Relaxed structures from a DFT study of interstitial Al at the Lomer edge dislocation in Si (Fd-3m)

They can include metastable forms and reference structures, such as a clean host or a free molecule. Learned potentials proposed many of the starting structures, and made any amorphous part.

The defect in the dipole's cell (AlSi560, charge -1), relaxed in r2SCAN:
561
Lattice="19.118 -19.3038 -1.9265 19.1181 19.3038 1.9234 0 0 15.3992" pbc="T T T"
Si 31.34 -6.079 -0.062
Si 29.397 -4.643 -0.129
Si 19.212 -17.24 -0.007
Si 21.224 -15.859 -0.007
Si 17.403 -15.83 -0.011
Si 15.889 -11.687 -0.002
Si 19.629 -11.735 -0.005
Si 23.467 -11.727 -0.012
Si 12.124 -11.564 0
Si 25.443 -10.363 -0.017
Si 14.046 -10.298 -0.001
Si 17.777 -10.323 -0.002
Si 21.549 -10.338 -0.004
Si 8.279 -6.474 -0.001
Si 12.115 -6.474 -0.001
Si 15.821 -6.312 -0.001
Si 19.521 -6.192 0
Si 23.393 -6.153 0.003
Si 27.359 -6.016 -0.006
Si 10.197 -5.237 -0.002
Si 6.5 -5.022 -0.003
Si 13.895 -5.023 -0.001
Si 17.567 -4.812 0.001
Si 21.379 -4.796 0.007
Si 25.279 -4.714 0.013
Si 33.396 -4.748 -0.028
Si 9.005 -1.241 -0.003
Si 11.384 -1.242 -0.002
Si 5.426 -0.758 -0.005
Si 14.962 -0.758 -0.002
Si 1.566 -0.701 -0.008
Si 18.823 -0.699 0.001
Si 22.685 -0.654 0.007
Si 35.945 -0.659 -0.017
Si 32.026 -0.554 -0.025
Si 26.592 -0.521 0.055
Si 29.952 -3.382 1.758
Si 18.876 -18.583 1.92
Si 17.585 -14.48 1.919
Si 21.4 -14.487 1.918
Si 19.534 -13.101 1.92
Si 23.398 -13.125 1.917
Si 15.819 -13.002 1.923
Si 10.195 -9.016 1.926
Si 14.047 -9.014 1.924
Si 17.777 -8.986 1.923
Si 21.547 -8.947 1.921
Si 25.44 -8.932 1.904
Si 29.323 -8.912 1.908
Si 8.266 -7.749 1.925
Si 12.124 -7.749 1.924
Si 15.888 -7.625 1.924
Si 19.618 -7.56 1.925
Si 23.463 -7.559 1.925
Si 27.365 -7.492 1.894
Si 10.196 -3.992 1.923
Si 6.6 -3.724 1.923
Si 13.793 -3.723 1.924
Si 17.351 -3.457 1.926
Si 21.134 -3.429 1.934
Si 33.709 -3.375 1.9
Si 8.513 -2.475 1.922
Si 11.878 -2.475 1.924
Si 5.017 -2.092 1.922
Si 15.376 -2.091 1.925
Si 19.142 -2.041 1.931
Si 22.943 -2.005 1.941
Si 31.892 -1.955 1.888
Si 35.714 -2.016 1.913
Si 7.943 1.905 1.92
Si 12.437 1.905 1.921
Si 3.949 2.032 1.92
Si 16.428 2.033 1.923
Si 20.278 2.07 1.928
Si 34.544 2.112 1.908
Si 24.034 2.155 1.934
Si 27.611 2.471 1.94
Si 30.984 2.455 1.934
Si 10.19 3.123 1.919
Si 6.05 3.354 1.919
Si 14.329 3.354 1.921
Si 18.269 3.449 1.925
Si 22.068 3.502 1.927
Si 25.688 3.721 1.935
Si 32.913 3.703 1.924
Si 29.304 3.982 1.929
Si 8.259 7.498 1.915
Si 12.131 7.495 1.914
Si 16.039 7.574 1.917
Si 19.872 7.576 1.924
Si 23.613 7.624 1.927
Si 27.381 7.741 1.928
Si 10.198 8.942 1.911
Si 14.066 8.937 1.909
Si 17.954 8.967 1.919
Si 21.726 8.987 1.923
Si 25.459 9.008 1.925
Si 29.312 9.006 1.925
Si 23.694 12.992 1.921
Si 16.149 13.126 1.904
Si 20 13.107 1.916
Si 18.146 14.5 1.914
Si 21.948 14.491 1.92
Si 24.977 -3.351 1.954
Si 26.612 -1.716 2.109
Si 28.726 -2.048 3.137
Si 29.392 -4.666 3.735
Si 19.212 -17.239 3.845
Si 21.225 -15.857 3.844
Si 17.399 -15.835 3.843
Si 15.889 -11.687 3.847
Si 19.629 -11.734 3.845
Si 23.471 -11.722 3.842
Si 25.447 -10.354 3.838
Si 14.046 -10.299 3.849
Si 17.777 -10.322 3.848
Si 21.549 -10.338 3.846
Si 31.347 -6.057 3.842
Si 27.362 -6.027 3.779
Si 10.196 -5.237 3.849
Si 6.5 -5.023 3.849
Si 13.892 -5.024 3.85
Si 33.403 -4.725 3.844
Si 9.002 -1.242 3.848
Si 11.38 -1.242 3.849
Si 5.426 -0.758 3.848
Si 14.951 -0.758 3.85
Si 1.568 -0.699 3.847
Si 35.947 -0.655 3.843
Si 32.042 -0.543 3.821
Si 7.554 0.554 3.846
Si 12.825 0.555 3.848
Si 3.622 0.678 3.846
Si 34.136 0.782 3.824
Si 30.484 1.181 3.834
Si 10.191 4.586 3.844
Si 6.173 4.753 3.844
Si 14.208 4.752 3.846
Si 33.01 5.009 3.847
Si 12.152 6.05 3.842
Si 8.232 6.051 3.842
Si 16.103 6.177 3.846
Si 31.23 6.464 3.848
Si 21.731 10.321 3.849
Si 14.073 10.369 3.833
Si 17.963 10.354 3.845
Si 16.052 11.741 3.841
Si 19.891 11.745 3.846
Si 23.621 11.681 3.848
Si 12.159 11.823 3.828
Si 22.165 15.844 3.846
Si 18.396 15.861 3.842
Si 20.373 17.257 3.843
Si 12.124 -11.564 3.85
Si 10.194 -10.297 3.851
Si 8.279 -6.475 3.85
Si 12.113 -6.475 3.85
Si 15.818 -6.313 3.851
Si 19.516 -6.194 3.852
Si 23.384 -6.163 3.857
Si 17.563 -4.813 3.851
Si 21.372 -4.799 3.856
Si 25.265 -4.729 3.863
Si 18.798 -0.695 3.856
Si 22.637 -0.64 3.868
Si 16.75 0.682 3.852
Si 20.599 0.73 3.858
Si 24.328 0.925 3.926
Si 28.073 1.202 3.85
Si 18.098 4.819 3.85
Si 21.9 4.846 3.861
Si 25.6 5.023 3.859
Si 29.309 5.231 3.851
Si 19.956 6.217 3.853
Si 23.675 6.314 3.854
Si 27.388 6.467 3.853
Si 25.462 10.291 3.85
Si 26.333 -0.35 3.972
Al 29.261 -2.915 5.628
Si 27.381 -7.446 5.744
Si 31.643 -1.85 5.745
Si 18.864 -18.585 5.768
Si 17.585 -14.481 5.769
Si 21.401 -14.486 5.769
Si 19.534 -13.101 5.77
Si 23.398 -13.123 5.767
Si 15.818 -13.003 5.77
Si 10.195 -9.018 5.777
Si 14.046 -9.016 5.776
Si 17.776 -8.987 5.775
Si 21.546 -8.95 5.774
Si 25.456 -8.91 5.758
Si 29.318 -8.901 5.756
Si 12.124 -7.75 5.776
Si 8.267 -7.75 5.776
Si 15.887 -7.626 5.776
Si 19.617 -7.562 5.776
Si 23.46 -7.563 5.777
Si 10.192 -3.991 5.774
Si 6.589 -3.721 5.774
Si 13.795 -3.723 5.775
Si 17.362 -3.456 5.776
Si 21.166 -3.426 5.78
Si 25.085 -3.306 5.778
Si 33.511 -3.308 5.761
Si 8.506 -2.474 5.773
Si 11.878 -2.475 5.774
Si 4.999 -2.092 5.772
Si 15.381 -2.092 5.774
Si 19.159 -2.042 5.779
Si 22.992 -2.008 5.778
Si 35.61 -2.014 5.764
Si 26.882 -1.783 5.797
Si 7.943 1.905 5.771
Si 12.435 1.905 5.773
Si 3.949 2.032 5.771
Si 16.425 2.035 5.777
Si 20.272 2.074 5.785
Si 34.538 2.105 5.761
Si 30.985 2.441 5.757
Si 27.609 2.468 5.773
Si 10.189 3.124 5.77
Si 6.05 3.355 5.77
Si 14.327 3.355 5.773
Si 18.264 3.451 5.778
Si 22.044 3.528 5.814
Si 25.686 3.723 5.786
Si 32.909 3.698 5.766
Si 29.306 3.974 5.768
Si 8.259 7.501 5.766
Si 12.13 7.498 5.766
Si 16.036 7.578 5.771
Si 19.871 7.578 5.779
Si 23.612 7.625 5.779
Si 27.381 7.742 5.778
Si 10.197 8.945 5.764
Si 14.062 8.943 5.766
Si 17.953 8.969 5.773
Si 21.725 8.988 5.776
Si 25.459 9.008 5.776
Si 23.694 12.991 5.774
Si 16.147 13.133 5.774
Si 20 13.107 5.774
Si 18.148 14.501 5.771
Si 21.95 14.49 5.772
Si 23.999 2.193 5.859
Si 29.281 -4.546 7.609
Si 19.209 -17.241 7.692
Si 21.223 -15.858 7.693
Si 17.4 -15.832 7.696
Si 15.887 -11.691 7.698
Si 19.629 -11.735 7.696
Si 23.473 -11.718 7.69
Si 12.124 -11.57 7.701
Si 10.196 -10.299 7.703
Si 14.045 -10.302 7.7
Si 17.775 -10.325 7.699
Si 21.548 -10.339 7.698
Si 25.45 -10.348 7.686
Si 8.275 -6.473 7.7
Si 12.112 -6.474 7.7
Si 15.819 -6.312 7.701
Si 19.518 -6.192 7.701
Si 23.387 -6.152 7.698
Si 27.347 -6.014 7.684
Si 31.255 -6.006 7.676
Si 10.194 -5.237 7.699
Si 6.494 -5.022 7.699
Si 13.893 -5.023 7.7
Si 17.566 -4.813 7.7
Si 21.377 -4.799 7.701
Si 25.273 -4.721 7.69
Si 33.338 -4.726 7.672
Si 9.002 -1.241 7.698
Si 11.382 -1.242 7.699
Si 5.42 -0.759 7.697
Si 14.961 -0.758 7.699
Si 1.555 -0.701 7.696
Si 18.823 -0.698 7.705
Si 22.687 -0.652 7.708
Si 35.923 -0.656 7.689
Si 26.564 -0.492 7.738
Si 32.011 -0.526 7.673
Si 7.551 0.553 7.696
Si 12.831 0.553 7.697
Si 3.615 0.677 7.696
Si 16.764 0.679 7.701
Si 20.631 0.722 7.704
Si 24.463 0.819 7.749
Si 34.12 0.785 7.697
Si 28.102 1.233 7.7
Si 30.494 1.22 7.693
Si 10.191 4.587 7.694
Si 6.174 4.754 7.694
Si 14.208 4.753 7.697
Si 18.097 4.82 7.703
Si 21.89 4.86 7.735
Si 25.606 5.025 7.709
Si 33.01 5.007 7.691
Si 29.311 5.222 7.696
Si 8.232 6.053 7.692
Si 12.151 6.051 7.693
Si 16.101 6.178 7.698
Si 19.949 6.226 7.715
Si 23.676 6.314 7.706
Si 27.395 6.466 7.703
Si 31.23 6.461 7.697
Si 21.732 10.32 7.702
Si 25.463 10.29 7.702
Si 14.073 10.368 7.697
Si 17.964 10.353 7.701
Si 16.053 11.737 7.698
Si 19.891 11.743 7.699
Si 23.622 11.679 7.7
Si 12.159 11.821 7.698
Si 22.136 15.848 7.696
Si 18.325 15.877 7.693
Si 20.334 17.259 7.694
Si 18.859 -18.586 9.615
Si 17.588 -14.478 9.62
Si 21.402 -14.485 9.616
Si 19.536 -13.099 9.621
Si 23.4 -13.121 9.615
Si 15.818 -13.003 9.625
Si 10.195 -9.016 9.626
Si 14.046 -9.015 9.624
Si 17.777 -8.987 9.624
Si 21.548 -8.946 9.622
Si 25.445 -8.922 9.618
Si 29.311 -8.902 9.607
Si 8.266 -7.748 9.625
Si 12.124 -7.749 9.625
Si 15.888 -7.626 9.625
Si 19.618 -7.56 9.625
Si 23.463 -7.556 9.622
Si 27.362 -7.468 9.601
Si 10.193 -3.99 9.623
Si 6.586 -3.72 9.623
Si 13.801 -3.721 9.624
Si 17.379 -3.455 9.625
Si 21.202 -3.427 9.627
Si 25.148 -3.33 9.622
Si 33.469 -3.335 9.602
Si 29.305 -3.112 9.563
Si 8.506 -2.474 9.623
Si 11.881 -2.475 9.623
Si 4.992 -2.093 9.621
Si 15.393 -2.093 9.623
Si 19.184 -2.045 9.627
Si 23.04 -2.009 9.628
Si 35.578 -2.014 9.609
Si 27.036 -1.877 9.632
Si 31.573 -1.888 9.586
Si 7.942 1.905 9.62
Si 12.44 1.904 9.622
Si 3.947 2.031 9.62
Si 16.436 2.032 9.626
Si 20.291 2.064 9.63
Si 34.538 2.111 9.618
Si 27.618 2.472 9.625
Si 30.993 2.463 9.616
Si 10.19 3.123 9.619
Si 6.049 3.355 9.619
Si 14.333 3.353 9.622
Si 18.279 3.444 9.624
Si 22.088 3.488 9.648
Si 25.696 3.721 9.633
Si 32.917 3.71 9.62
Si 29.309 3.984 9.627
Si 8.258 7.503 9.615
Si 12.127 7.501 9.616
Si 16.037 7.575 9.624
Si 19.868 7.583 9.637
Si 23.617 7.624 9.632
Si 27.386 7.737 9.63
Si 14.064 8.939 9.62
Si 10.193 8.95 9.61
Si 17.951 8.97 9.628
Si 21.728 8.986 9.628
Si 25.464 9.005 9.628
Si 23.686 12.995 9.623
Si 19.983 13.114 9.621
Si 16.111 13.15 9.614
Si 18.121 14.504 9.615
Si 21.936 14.491 9.621
Si 24.065 2.13 9.667
Si 19.213 -17.241 11.538
Si 21.225 -15.858 11.54
Si 17.401 -15.835 11.54
Si 15.888 -11.688 11.549
Si 19.631 -11.732 11.545
Si 23.469 -11.723 11.544
Si 25.446 -10.356 11.541
Si 14.046 -10.299 11.549
Si 17.776 -10.323 11.549
Si 21.551 -10.336 11.546
Si 8.277 -6.472 11.549
Si 12.114 -6.473 11.549
Si 15.822 -6.311 11.549
Si 19.523 -6.191 11.55
Si 23.392 -6.155 11.549
Si 27.351 -6.016 11.527
Si 31.28 -6.024 11.523
Si 10.195 -5.236 11.548
Si 6.495 -5.022 11.548
Si 13.895 -5.023 11.549
Si 17.57 -4.813 11.549
Si 25.282 -4.725 11.549
Si 33.347 -4.732 11.527
Si 29.314 -4.546 11.501
Si 9.004 -1.24 11.546
Si 11.384 -1.241 11.548
Si 5.418 -0.759 11.545
Si 14.968 -0.759 11.548
Si 1.551 -0.702 11.543
Si 35.915 -0.661 11.534
Si 31.97 -0.549 11.521
Si 7.55 0.553 11.545
Si 12.835 0.552 11.546
Si 3.613 0.676 11.544
Si 16.773 0.676 11.549
Si 34.105 0.769 11.534
Si 30.501 1.233 11.548
Si 10.191 4.586 11.542
Si 6.174 4.754 11.543
Si 14.21 4.751 11.545
Si 18.106 4.812 11.548
Si 12.151 6.05 11.54
Si 8.232 6.053 11.54
Si 16.11 6.167 11.543
Si 21.728 10.324 11.549
Si 25.461 10.293 11.55
Si 14.058 10.381 11.538
Si 17.953 10.362 11.546
Si 16.039 11.747 11.538
Si 19.884 11.746 11.545
Si 23.619 11.682 11.548
Si 12.137 11.842 11.52
Si 22.125 15.848 11.545
Si 18.3 15.875 11.54
Si 20.318 17.257 11.542
Si 12.124 -11.565 11.551
Si 10.195 -10.297 11.551
Si 21.385 -4.799 11.552
Si 18.836 -0.702 11.552
Si 22.708 -0.659 11.556
Si 26.651 -0.545 11.579
Si 20.645 0.719 11.554
Si 24.513 0.778 11.576
Si 28.115 1.239 11.554
Si 21.909 4.838 11.566
Si 25.61 5.016 11.56
Si 33.009 5.007 11.55
Si 29.313 5.219 11.56
Si 19.964 6.21 11.555
Si 23.683 6.307 11.555
Si 27.396 6.462 11.557
Si 31.23 6.461 11.552
Si 29.326 -3.104 13.433
Si 31.592 -1.894 13.45
Si 18.876 -18.583 13.463
Si 17.586 -14.479 13.465
Si 21.399 -14.49 13.466
Si 19.535 -13.1 13.468
Si 23.395 -13.129 13.465
Si 15.819 -13.002 13.473
Si 10.196 -9.016 13.475
Si 14.048 -9.014 13.474
Si 17.778 -8.986 13.473
Si 21.55 -8.946 13.472
Si 25.452 -8.917 13.464
Si 29.32 -8.91 13.458
Si 8.267 -7.748 13.474
Si 12.125 -7.749 13.474
Si 15.889 -7.625 13.473
Si 19.62 -7.56 13.474
Si 23.466 -7.555 13.474
Si 27.38 -7.458 13.459
Si 10.195 -3.99 13.473
Si 6.588 -3.72 13.472
Si 13.803 -3.721 13.473
Si 17.379 -3.456 13.474
Si 21.202 -3.428 13.479
Si 25.151 -3.331 13.481
Si 33.489 -3.34 13.454
Si 8.508 -2.474 13.471
Si 11.883 -2.475 13.472
Si 4.996 -2.093 13.471
Si 15.393 -2.093 13.473
Si 19.185 -2.045 13.478
Si 23.04 -2.009 13.483
Si 35.591 -2.013 13.46
Si 27.043 -1.885 13.524
Si 7.944 1.905 13.468
Si 12.441 1.903 13.47
Si 3.949 2.031 13.468
Si 16.437 2.031 13.472
Si 20.292 2.063 13.477
Si 24.075 2.116 13.493
Si 34.538 2.103 13.458
Si 30.997 2.443 13.491
Si 27.621 2.455 13.491
Si 10.192 3.123 13.467
Si 6.05 3.354 13.467
Si 14.334 3.352 13.47
Si 18.28 3.444 13.474
Si 22.096 3.479 13.484
Si 25.701 3.712 13.487
Si 32.916 3.703 13.477
Si 29.313 3.969 13.487
Si 8.258 7.5 13.465
Si 12.128 7.497 13.463
Si 16.042 7.569 13.462
Si 19.872 7.578 13.473
Si 23.616 7.623 13.476
Si 27.382 7.742 13.477
Si 10.194 8.947 13.458
Si 14.069 8.929 13.45
Si 17.954 8.965 13.466
Si 21.728 8.985 13.472
Si 25.461 9.008 13.474
Si 23.687 12.995 13.472
Si 16.118 13.144 13.462
Si 19.984 13.113 13.469
Si 18.122 14.503 13.465
Si 21.937 14.491 13.47
Si 7.554 0.554 15.394
Si 12.832 0.553 15.396
Si 3.621 0.678 15.393
Si 16.765 0.679 15.398
Si 20.631 0.723 15.404
Si 24.48 0.796 15.422
Si 34.134 0.775 15.381
Si 28.111 1.222 15.425
Si 30.504 1.198 15.421
Si 10.192 4.585 15.392
Si 6.174 4.752 15.392
Si 14.21 4.751 15.393
Si 18.101 4.816 15.397
Si 21.903 4.843 15.4
Si 25.605 5.02 15.406
Si 33.009 5.009 15.4
Si 29.309 5.227 15.403
Si 12.152 6.048 15.389
Si 8.233 6.051 15.389
Si 16.105 6.174 15.391
Si 19.958 6.215 15.397
Si 23.678 6.311 15.402
Si 27.391 6.466 15.402
Si 31.23 6.463 15.399
Si 17.967 10.35 15.389
Si 21.733 10.32 15.396
Si 25.463 10.292 15.398
Si 14.083 10.353 15.369
Si 16.056 11.731 15.38
Si 19.892 11.742 15.391
Si 23.622 11.68 15.396
Si 12.171 11.797 15.353
Si 22.13 15.848 15.394
Si 18.311 15.873 15.389
Si 20.324 17.258 15.391
